Relaxed structures from a DFT study of an O vacancy near the interface of SiO2 on 4H-SiC(1-100)

They can include metastable forms and reference structures, such as a clean host or a free molecule. Learned potentials proposed many of the starting structures, and made any amorphous part.

A periodic cell (C160H8O137Si224), relaxed in HSE06:
529
Lattice="12.3112 10.0772 0 -12.3112 10.0772 0 -0.1149 0.7693 25.09" pbc="T T T"
Si -4.682 5.178 0.192
Si 4.533 5.279 0.183
C -4.539 7.087 0.219
C 7.77 7.072 0.206
C -7.677 7.195 0.174
C 4.609 7.195 0.161
H -9.255 10.03 0.184
H 3.037 10.028 0.183
Si -4.682 15.243 0.195
Si 4.538 15.359 0.187
C 1.513 17.27 0.249
Si 1.483 5.295 0.33
C 1.488 7.186 0.258
Si 1.488 15.376 0.324
Si -1.559 5.147 0.371
C -1.569 7.039 0.391
Si -1.56 15.219 0.365
C -1.559 17.113 0.371
Si 3.037 2.785 1.128
C -3.158 4.544 1.141
Si -9.234 7.764 1.142
Si -6.13 7.767 1.092
Si 3.059 7.763 1.141
Si 6.17 7.771 1.06
Si -6.193 12.757 1.147
Si 3.029 12.864 1.129
C -6.229 14.648 1.058
C -3.157 14.613 1.139
C 6.085 14.658 1.064
Si -3.122 2.698 1.241
Si -0.01 2.652 1.175
C -0.006 4.537 1.191
C 3.041 4.679 1.194
Si -3.093 7.753 1.235
Si -0.032 7.76 1.205
Si 9.223 7.756 1.206
C -9.249 9.632 1.208
C -6.115 9.643 1.21
C -3.129 9.638 1.243
C -0.09 9.636 1.212
C 3.044 9.631 1.207
C 6.173 9.655 1.173
C 9.2 9.652 1.195
Si -0.024 12.719 1.161
Si -3.134 12.764 1.241
Si 6.104 12.771 1.151
C -0.006 14.611 1.18
C 3.041 14.758 1.193
Si -0.018 17.839 1.187
C -0.066 19.718 1.208
C 1.539 2.088 2.038
Si -10.799 10.272 2.05
Si -7.7 10.281 2.029
Si 1.494 10.271 2.044
Si 4.595 10.281 2.03
C -7.747 12.178 2.003
C 1.527 12.164 2.029
C 4.554 12.181 2.01
C -1.563 2.081 2.083
Si -1.593 10.26 2.118
Si 7.671 10.266 2.101
Si 10.731 10.263 2.107
C -4.673 12.157 2.102
C -1.573 12.155 2.08
C 7.638 12.162 2.079
Si -4.639 10.258 2.153
Si -6.195 5.214 2.889
Si -3.127 5.208 2.93
Si 6.116 5.214 2.879
C -6.154 7.11 2.88
C 3.057 7.138 2.927
C 6.154 7.114 2.857
Si -3.127 15.286 2.922
C -0.018 17.178 2.946
C 3.064 17.216 2.929
Si -0.024 5.2 2.961
Si 3.051 5.251 2.956
C -3.1 7.1 2.976
C -0.024 7.1 2.96
Si -0.024 15.276 2.952
Si 3.051 15.329 2.956
C -3.097 17.183 2.954
Si -1.565 2.702 3.843
Si 1.52 2.706 3.82
C -4.663 4.59 3.813
C -1.579 4.588 3.826
C 1.517 4.596 3.849
C 4.591 4.599 3.809
Si -4.642 7.73 3.838
Si 1.517 7.747 3.832
Si 7.669 7.733 3.815
Si -7.701 7.752 3.796
Si 4.608 7.751 3.787
C -10.804 9.634 3.826
C -7.708 9.641 3.814
C 1.501 9.635 3.825
C 4.598 9.64 3.809
Si -7.732 12.786 3.799
Si -4.655 12.784 3.848
Si -1.569 12.78 3.84
Si 1.514 12.782 3.815
Si 4.573 12.785 3.802
Si 7.656 12.78 3.837
C -4.663 14.671 3.809
C -1.58 14.667 3.82
C 1.516 14.673 3.845
C 4.589 14.676 3.812
Si -1.557 17.807 3.839
Si 1.52 17.823 3.828
Si -1.559 7.731 3.854
C -4.638 9.617 3.893
C -1.573 9.619 3.874
C 7.673 9.622 3.854
C 10.742 9.619 3.86
Si -0.025 0.183 4.725
C -0.023 2.08 4.712
Si -9.257 10.261 4.702
Si -6.186 10.264 4.728
Si -0.027 10.261 4.729
Si 3.049 10.26 4.699
Si 6.127 10.262 4.71
Si 9.208 10.257 4.738
C -9.26 12.157 4.7
C -6.197 12.157 4.7
C -3.106 12.156 4.729
C -0.027 12.158 4.711
C 3.045 12.156 4.698
C 6.114 12.155 4.693
C 9.204 12.154 4.721
Si -3.101 10.258 4.757
Si -4.65 5.222 5.595
Si -1.572 5.223 5.603
Si 1.508 5.226 5.62
Si 4.591 5.226 5.585
C -7.71 7.123 5.581
C -4.641 7.113 5.608
C -1.563 7.113 5.623
C 1.514 7.12 5.614
C 4.601 7.123 5.574
C 7.67 7.117 5.591
Si -4.65 15.304 5.589
Si -1.572 15.301 5.598
Si 1.507 15.302 5.617
Si 4.59 15.303 5.588
C -1.562 17.191 5.611
C 1.514 17.197 5.61
Si -0.033 2.706 6.484
C -3.105 4.592 6.486
C -0.041 4.595 6.5
C 3.055 4.595 6.496
Si -6.177 7.744 6.482
Si -3.101 7.742 6.502
Si -0.028 7.742 6.508
Si 3.061 7.741 6.483
Si 6.135 7.744 6.473
C -9.263 9.63 6.481
C -6.181 9.631 6.494
C -3.094 9.63 6.52
C -0.028 9.63 6.503
C 3.048 9.63 6.478
C 6.133 9.631 6.481
C 9.215 9.63 6.505
Si -9.266 12.782 6.47
Si -6.187 12.781 6.464
Si -3.1 12.783 6.497
Si -0.034 12.783 6.483
Si 3.042 12.781 6.469
Si 6.124 12.779 6.459
Si 9.211 12.78 6.493
C -6.189 14.669 6.466
C -3.105 14.672 6.483
C -0.042 14.673 6.497
C 3.053 14.672 6.495
C 6.121 14.667 6.468
Si -3.102 17.819 6.49
Si -0.029 17.818 6.502
Si 3.06 17.818 6.485
C -0.028 19.706 6.498
C -7.723 12.154 7.327
C 4.588 12.153 7.323
C -1.559 2.087 7.394
C 1.498 2.079 7.354
Si -10.803 10.261 7.374
Si -7.723 10.259 7.359
Si -4.639 10.263 7.378
Si -1.556 10.266 7.403
Si 1.509 10.261 7.375
Si 4.589 10.259 7.351
Si 7.672 10.262 7.369
Si 10.753 10.265 7.394
C -4.647 12.157 7.354
C -1.559 12.165 7.398
C 1.497 12.156 7.355
C 7.664 12.155 7.35
C -6.167 7.115 8.249
C 6.145 7.116 8.242
Si -6.189 15.302 8.232
Si 6.122 15.3 8.234
Si -3.102 5.227 8.264
Si -0.05 5.225 8.282
Si 3.054 5.222 8.28
C -3.1 7.119 8.274
C -0.037 7.118 8.291
C 3.062 7.117 8.269
Si -3.102 15.306 8.261
Si -0.051 15.302 8.28
Si 3.053 15.299 8.28
C -3.1 17.198 8.266
C -0.038 17.195 8.286
C 3.061 17.194 8.27
Si 1.487 2.697 9.122
C -4.655 4.594 9.093
C 1.489 4.587 9.146
Si -7.69 7.731 9.143
Si 4.623 7.732 9.139
Si 7.675 7.748 9.147
C -7.716 9.615 9.122
C -4.63 9.633 9.147
C 4.596 9.615 9.117
C 7.681 9.633 9.139
Si -7.719 12.782 9.077
Si -4.647 12.785 9.119
Si 1.486 12.774 9.122
Si 4.592 12.781 9.074
Si 7.663 12.784 9.116
C -4.655 14.672 9.092
C 1.488 14.664 9.146
Si -1.558 2.712 9.181
C -1.583 4.604 9.21
C 4.609 4.594 9.164
Si -4.636 7.748 9.153
Si -1.58 7.748 9.187
Si 1.514 7.742 9.152
C -10.81 9.629 9.152
C -1.552 9.637 9.179
C 1.502 9.629 9.154
C 10.758 9.637 9.172
Si -1.558 12.79 9.184
C -1.584 14.682 9.209
C 4.607 14.67 9.164
Si -1.581 17.825 9.181
Si 1.512 17.819 9.15
C -9.259 12.123 9.905
C 3.052 12.122 9.904
C 6.109 12.147 9.949
Si -9.252 10.226 10.005
Si 3.061 10.226 10.003
Si -6.183 10.264 9.99
Si -3.093 10.274 10.045
Si 6.129 10.264 9.985
Si 9.217 10.274 10.039
C -6.202 12.147 9.952
C -3.115 12.157 10.016
C 9.196 12.157 10.012
C -0.014 2.097 10.102
Si -0.021 10.27 10.084
C -0.014 12.174 10.104
Si -0.023 20.347 10.08
Si -4.663 5.234 10.838
Si -4.663 15.312 10.837
Si 1.48 5.235 10.912
C -7.646 7.113 10.927
C -4.631 7.133 10.935
C 1.518 7.125 10.929
C 4.666 7.114 10.924
C 7.68 7.134 10.93
Si 1.48 15.312 10.911
C 1.516 17.202 10.927
Si 4.648 5.22 10.973
Si -1.595 5.256 11.015
C -1.602 7.15 10.992
Si -1.596 15.334 11.014
Si 4.647 15.297 10.974
C -1.602 17.228 10.988
Si -9.277 12.777 11.599
Si 3.035 12.776 11.599
C 3.033 4.587 11.732
C 6.138 9.68 11.75
Si -6.244 12.754 11.702
Si 6.067 12.753 11.7
C 3.032 14.663 11.732
C -3.192 4.564 11.775
Si 3.111 7.696 11.767
Si -6.136 7.806 11.827
Si -0.031 7.761 11.806
Si 6.176 7.807 11.823
C -9.238 9.568 11.786
C 3.075 9.568 11.785
C -6.174 9.679 11.755
C -3.09 9.697 11.834
C 9.221 9.697 11.828
Si -3.102 12.764 11.786
Si 9.209 12.763 11.782
C -6.105 14.626 11.844
C -3.193 14.643 11.777
C 6.207 14.625 11.845
Si -0.032 17.838 11.802
Si 3.109 17.772 11.766
Si -0.014 2.752 11.915
C -0.047 4.648 11.922
Si -3.139 7.821 11.87
C -0.018 9.625 11.882
Si -0.013 12.829 11.917
C -0.048 14.725 11.921
Si -3.139 17.898 11.866
C -0.02 19.703 11.877
C 1.614 2.053 12.642
Si -7.721 10.281 12.64
Si 4.593 10.281 12.639
C 1.615 12.129 12.643
C -7.798 12.17 12.577
C -4.709 12.201 12.626
C 4.514 12.17 12.577
C 7.603 12.2 12.622
C -1.577 2.088 12.703
Si -10.743 10.225 12.678
Si 1.571 10.223 12.681
Si -4.664 10.335 12.662
Si 7.648 10.335 12.657
C -1.576 12.166 12.706
Si -1.549 10.294 12.787
Si 10.761 10.293 12.783
O -3.617 4.942 13.128
O -3.619 15.022 13.129
O 3.281 6.923 13.218
O 3.279 16.999 13.217
O -0.077 7.1 13.305
O -0.078 17.177 13.302
Si 2.985 5.334 13.435
Si 2.984 15.41 13.434
O -5.927 7.509 13.456
O 6.385 7.51 13.452
O -3.343 7.57 13.501
Si -5.16 14.525 13.505
Si 7.154 14.521 13.505
O -3.343 17.649 13.497
Si 0.079 5.505 13.609
Si 0.078 15.584 13.607
H -1.645 2.478 13.727
H -1.643 12.556 13.73
O 2.12 2.527 13.922
O 2.122 12.604 13.923
O -4.999 12.915 13.863
O 7.315 12.911 13.861
H -7.683 9.833 14.046
H 4.633 9.831 14.044
Si -8.552 12.858 14.108
Si 3.761 12.858 14.109
O 1.561 5.248 14.18
O -10.585 9.726 14.211
O -4.703 9.732 14.177
O 1.733 9.721 14.213
O 7.609 9.733 14.172
O 1.56 15.325 14.179
O 3.996 4.404 14.309
Si -4.656 8.106 14.327
Si 7.656 8.108 14.324
O 3.997 14.481 14.308
O -1.489 9.841 14.363
O 10.82 9.836 14.358
O -5.675 5.117 14.842
O -0.92 5.091 14.807
O -5.685 15.2 14.838
O -0.92 15.17 14.805
O -8.118 12.167 15.475
O 4.19 12.168 15.478
O 2.792 7.749 15.74
Si 1.765 9.01 15.659
O 2.795 17.829 15.724
Si 1.763 19.087 15.653
O -4.655 7.836 15.921
O 7.656 7.84 15.918
Si -1.123 9.427 15.891
Si -1.123 19.5 15.885
O 0.239 8.541 15.956
O 0.239 18.614 15.951
Si -0.968 4.686 16.371
O -7.233 6.416 16.438
Si -0.967 14.765 16.37
Si -6.205 15.245 16.363
Si 6.109 15.243 16.363
O -1.285 3.102 16.456
O 5.075 6.416 16.454
O -1.283 13.181 16.455
O -2.354 8.692 16.604
O -2.352 18.766 16.602
O -10.02 10.103 16.738
O 2.292 10.106 16.741
Si -8.32 7.535 16.807
Si 3.987 7.534 16.827
O -0.796 10.706 16.801
O 11.519 10.705 16.791
Si -8.108 12.921 16.906
Si 4.201 12.922 16.91
O -6.822 13.87 16.946
O 5.487 13.871 16.946
O 2.96 3.857 17.098
O 0.456 4.931 17.139
O -2.179 5.449 17.099
O -7.679 9.03 17.067
O 4.629 9.029 17.084
O 2.959 13.935 17.107
O 0.458 15.01 17.138
O -2.176 15.529 17.099
O -4.883 5.275 17.238
Si -3.803 8.36 17.234
Si 8.509 8.363 17.233
O -4.879 15.352 17.228
Si -0.608 2.04 17.469
Si -0.61 12.121 17.474
O 0.94 2.429 17.715
Si -8.708 10.154 17.699
Si 3.599 10.156 17.708
O 0.937 12.51 17.723
Si 1.538 3.929 17.839
Si 1.536 14.01 17.845
O -8.117 11.65 17.913
O 4.193 11.65 17.918
Si -3.517 5.535 18.003
O -4.532 9.639 17.971
O 7.787 9.644 17.971
Si -3.516 15.615 17.998
O 3.254 7.118 18.215
O 3.255 17.192 18.192
O -3.637 7.144 18.328
O -3.64 17.222 18.325
O -1.269 2.143 18.931
O -1.276 12.232 18.933
O -3.447 4.372 19.148
O -3.451 14.45 19.141
O -9.101 9.603 19.171
O 3.196 9.61 19.18
O 1.816 4.337 19.375
O 1.806 14.423 19.381
Si -8.961 8.024 19.529
Si -4.301 10.208 19.506
Si 8.018 10.209 19.509
Si 3.334 8.033 19.551
O -2.731 9.799 19.644
O 9.588 9.793 19.645
O -4.434 11.869 19.792
O 7.89 11.87 19.793
O -7.476 7.769 20.1
O 4.813 7.784 20.14
Si -3.769 13.342 20.311
Si 8.555 13.338 20.319
O -0.617 8.19 20.38
O -0.596 18.266 20.389
Si -1.029 2.18 20.531
O 2.081 7.645 20.466
O -5.306 9.322 20.482
O 7.004 9.325 20.474
Si -1.039 12.269 20.533
O 2.107 17.708 20.451
Si -1.643 9.402 20.767
Si -1.636 19.47 20.767
Si 1.211 4.355 20.871
Si 1.209 14.439 20.881
O 0.198 3.105 21.011
O 0.403 5.758 21.046
Si -6.206 8.054 21.047
O 0.184 13.197 21.017
O -2.403 2.816 21.088
Si 0.618 7.365 21.079
Si 6.093 8.084 21.072
O 11.528 10.744 21.06
O -0.791 10.754 21.058
O -2.42 12.896 21.088
O 0.418 15.849 21.075
Si 0.647 17.454 21.084
O -5.365 6.674 21.216
O 6.915 6.694 21.261
O -4.544 14.273 21.43
O 7.795 14.272 21.448
O 2.432 4.161 21.952
O -2.636 9.008 21.973
O 9.682 8.984 21.965
O 2.436 14.232 21.954
Si -4.517 5.662 22.169
Si -4.524 15.736 22.167
O -3.083 16.512 22.349
O -3.099 6.469 22.397
O -6.856 8.267 22.504
O 5.451 8.367 22.521
O 0.639 7.886 22.593
O 0.716 18.011 22.584
Si -2.948 7.934 23.101
Si -2.937 17.969 23.079
O 2.912 9.027 23.163
O -9.311 9.094 23.196
Si 2.742 4.515 23.502
Si 2.744 14.593 23.502
Si -7.758 8.943 23.636
Si 4.458 8.951 23.629
O -5.017 5.492 23.716
Si 1.38 8.807 23.671
O -11.535 10.327 23.706
O 0.676 10.288 23.697
O -7.074 10.437 23.72
O -4.997 15.552 23.719
Si 1.461 18.915 23.672
O 4.091 5.424 23.764
O 4.973 10.505 23.757
O 4.093 15.501 23.77
O 1.458 5.422 23.924
O 8.004 8.238 23.923
O 10.498 10.949 23.916
O 7.653 10.98 23.882
O 1.46 15.504 23.917
H -1.618 5.504 24.05
O -4.312 8.347 23.952
O -1.928 10.931 23.953
H -1.629 15.573 24.044
O -1.67 8.121 24.078
O -1.658 18.18 24.055
Si -0.325 1.046 24.585
O 2.865 3.267 24.572
Si -0.418 11.101 24.584
Si -5.92 11.172 24.607
Si 6.179 11.2 24.574
Si 9.075 11.287 24.623
O 2.855 13.346 24.574
Si -3.395 11.252 24.65
O -0.094 2.662 24.785
O -0.143 12.716 24.777
O -6.268 12.775 24.765
O 5.968 12.807 24.764
O -3.303 12.889 24.834
O 9.085 12.906 24.832
